Relaxed surfaces of Fe4Ni3 (P-1)

Miller indices refer to the conventional cell with roughly a = 5.1 Å, b = 5.6 Å, c = 6.2 Å, alpha = 68.8°, beta = 89.4°, gamma = 77.3°. A slab's termination, or an adsorbate's site, needn't be the most stable one. Unless it was free, the lattice is the bulk crystal's, which may come from another functional.

A (221) slab (48 Fe and 36 Ni atoms, net moment 164.5 μB), relaxed in r2SCAN:
84
Lattice="6.6977 0 0 -0.0869 11.4982 0 0 0 24.4843" pbc="T T F"
Fe 4.266 0.55 7.023
Fe 6.251 2.255 7.019
Fe 0.931 6.345 6.97
Fe 1.558 3.813 7.147
Fe 3.43 5.428 7.095
Fe 5.175 7.181 7.102
Fe 0.359 8.811 7.136
Fe 2.272 10.364 7.093
Ni 1.907 1.357 7.189
Ni 3.891 2.967 7.215
Ni 5.801 4.693 7.171
Ni 2.787 7.95 7.155
Ni 4.679 9.648 7.179
Ni 6.571 11.292 7.166
Fe 5.597 0.987 9.08
Ni 0.851 2.588 9.139
Fe 2.233 6.658 9.119
Ni 6.531 7.496 9.149
Ni 3.629 10.802 9.125
Fe 1.343 0.06 9.191
Fe 3.185 1.771 9.193
Fe 5.164 3.463 9.18
Ni 2.79 4.236 9.186
Fe 0.396 5.046 9.177
Ni 4.664 5.871 9.154
Fe 4.152 8.362 9.156
Ni 1.75 9.114 9.157
Fe 6.068 9.961 9.207
Ni 2.764 0.373 11.213
Fe 0.336 1.193 11.196
Ni 4.633 2.01 11.218
Fe 2.241 2.869 11.213
Ni 6.552 3.644 11.196
Ni 1.78 5.307 11.21
Fe 6.095 6.094 11.242
Fe 3.659 6.95 11.211
Fe 1.22 7.781 11.217
Ni 5.566 8.573 11.218
Fe 3.147 9.445 11.201
Ni 0.781 10.232 11.244
Fe 5.07 11.033 11.214
Fe 4.185 4.459 11.268
Fe 6.065 2.259 13.242
Fe 1.277 3.894 13.216
Ni 4.594 9.619 13.241
Fe 4.242 0.572 13.267
Fe 1.803 1.403 13.273
Ni 3.682 3.046 13.274
Ni 5.608 4.709 13.288
Fe 3.222 5.484 13.271
Ni 0.829 6.342 13.266
Fe 5.126 7.16 13.288
Ni 2.698 7.979 13.272
Fe 0.305 8.818 13.27
Fe 2.229 10.406 13.284
Ni 6.508 11.278 13.266
Ni 5.629 0.857 15.335
Ni 0.798 2.482 15.33
Fe 5.067 3.307 15.307
Ni 2.673 4.117 15.298
Fe 0.299 4.89 15.305
Ni 4.611 5.765 15.345
Fe 2.278 6.582 15.292
Fe 4.12 8.293 15.293
Fe 6.006 9.89 15.277
Ni 3.625 10.737 15.327
Fe 1.223 11.488 15.329
Fe 3.229 1.694 15.365
Fe 6.563 7.365 15.404
Ni 1.746 9.048 15.359
Ni 2.676 0.403 17.329
Ni 6.359 3.66 17.313
Fe 3.904 4.54 17.337
Ni 1.571 5.386 17.269
Ni 3.555 6.996 17.295
Ni 5.502 8.559 17.318
Ni 0.696 10.202 17.305
Fe 5.016 11.04 17.348
Fe 0.287 1.172 17.382
Fe 2.033 2.925 17.389
Fe 3.104 9.487 17.392
Fe 4.532 2.008 17.514
Fe 5.909 6.098 17.466
Fe 1.196 7.803 17.461

A (013) slab (48 Fe and 36 Ni atoms, net moment 163.8 μB), relaxed in r2SCAN:
84
Lattice="5.0125 0 0 -1.4089 15.3355 0 0 0 24.5289" pbc="T T F"
Fe 0.255 0.03 7.004
Fe 0.143 4.378 7.044
Fe 2.771 0.015 7.129
Fe 3.854 2.211 7.11
Fe 1.46 6.603 7.083
Fe 2.75 8.775 7.11
Fe 3.937 10.933 7.108
Fe 0.232 13.107 7.127
Ni 1.365 2.221 7.176
Ni 2.645 4.409 7.175
Ni 3.965 6.575 7.231
Ni 0.22 8.763 7.19
Ni 1.424 10.958 7.177
Ni 2.712 13.162 7.189
Ni 0.09 3.001 9.136
Fe 1.256 5.217 9.135
Fe 1.397 0.806 9.188
Ni 3.899 0.807 9.15
Fe 2.612 2.962 9.204
Fe 3.769 5.184 9.199
Fe 0.04 7.447 9.212
Ni 2.563 7.42 9.181
Fe 1.303 9.599 9.174
Ni 3.806 9.591 9.166
Ni 0.007 11.768 9.17
Fe 2.516 11.778 9.187
Fe -1.206 13.965 9.193
Ni 1.279 13.957 9.153
Fe 0.12 1.595 11.2
Ni 2.634 1.557 11.237
Fe 1.396 3.753 11.249
Ni 3.897 3.765 11.212
Ni 0.083 5.953 11.238
Ni 1.331 8.136 11.238
Ni 3.785 12.539 11.244
Fe 1.251 12.555 11.24
Ni 0.015 14.715 11.22
Fe 2.5 14.718 11.202
Fe 2.59 5.952 11.274
Fe 3.844 8.118 11.277
Fe 0.037 10.343 11.253
Fe 2.55 10.333 11.261
Fe 0.213 0.116 13.268
Fe 2.727 0.107 13.276
Ni 1.432 2.314 13.291
Fe 3.932 2.331 13.252
Fe 0.173 4.497 13.255
Ni 2.681 4.496 13.291
Fe 1.368 6.697 13.28
Ni 3.879 6.684 13.317
Ni 0.13 8.892 13.292
Fe 2.644 8.855 13.329
Ni 1.34 11.069 13.309
Fe 3.867 11.067 13.327
Fe 0.103 13.23 13.289
Ni 2.582 13.246 13.285
Ni 0.2 3.029 15.348
Fe 2.724 3.002 15.317
Fe 4.007 5.265 15.33
Fe 0.152 7.488 15.325
Fe 1.367 9.643 15.341
Fe 2.561 11.82 15.336
Fe -1.161 14.006 15.342
Fe 1.461 0.85 15.355
Ni 3.97 0.858 15.363
Fe 1.508 5.232 15.394
Ni 2.674 7.448 15.393
Ni 3.877 9.642 15.378
Ni 0.076 11.828 15.376
Ni 1.348 14.017 15.359
Ni 2.543 1.686 17.339
Ni 3.811 3.874 17.297
Ni 3.656 12.622 17.34
Fe 0.013 1.674 17.419
Fe 1.304 3.846 17.446
Ni 0.119 6.04 17.354
Ni 1.399 8.228 17.353
Fe 3.922 8.238 17.419
Fe -0.007 10.434 17.4
Fe 1.123 12.678 17.402
Ni -0.069 14.827 17.352
Fe 2.43 14.852 17.421
Fe 2.621 6.072 17.485
Fe 2.509 10.419 17.525

A (01-1) slab (32 Fe and 24 Ni atoms, net moment 109.6 μB), relaxed in r2SCAN with the first 20 atoms held:
56
Lattice="5.0125 0 0 -1.3326 9.7389 0 0 0 26.7063" pbc="T T F"
Ni 1.121 7.396 11.264
Fe 3.61 7.438 11.295
Fe -0.119 9.537 11.702
Ni 2.374 9.559 11.751
Ni -0.085 1.967 12.194
Fe 2.44 1.955 12.152
Ni 1.121 4.072 12.657
Fe 3.61 4.084 12.7
Ni 2.343 6.22 13.101
Fe -0.177 6.242 13.15
Fe 1.106 8.34 13.556
Ni 3.596 8.383 13.588
Fe 1.135 0.78 14.047
Fe 3.642 0.78 14.047
Ni 2.355 2.916 14.507
Fe -0.168 2.959 14.538
Fe 1.115 5.058 14.945
Ni 3.608 5.08 14.994
Ni -0.183 7.227 15.437
Fe 2.341 7.215 15.395
Fe -0.178 7.6 7.171
Ni 2.352 7.762 7.275
Fe 4.869 0.095 7.487
Fe 2.31 0.072 7.629
Ni 1.06 2.19 8.091
Fe 3.537 2.235 8.063
Fe -0.115 4.358 8.396
Ni 2.389 4.313 8.565
Fe 1.168 6.417 8.92
Ni 3.649 6.422 8.905
Ni -0.125 8.539 9.405
Fe 2.368 8.576 9.482
Fe -0.081 0.968 9.893
Ni 2.442 0.974 9.869
Fe 1.198 3.09 10.325
Ni 3.7 3.122 10.323
Fe -0.095 5.256 10.772
Fe 2.422 5.269 10.824
Ni 1.057 9.33 15.924
Fe 3.535 9.338 15.916
Fe 1.081 1.748 16.374
Ni 3.586 1.732 16.366
Fe 2.329 3.86 16.777
Ni -0.187 3.886 16.851
Fe 3.526 6.032 17.256
Fe 1.018 6.063 17.327
Ni 2.383 8.216 17.803
Fe -0.135 8.272 17.779
Ni -0.055 0.595 18.18
Fe 2.472 0.556 18.25
Ni 1.203 2.706 18.601
Fe 3.704 2.66 18.643
Ni 2.507 4.815 19.074
Fe 0.039 4.756 19.164
Ni 3.931 6.857 19.389
Fe 1.415 6.973 19.542
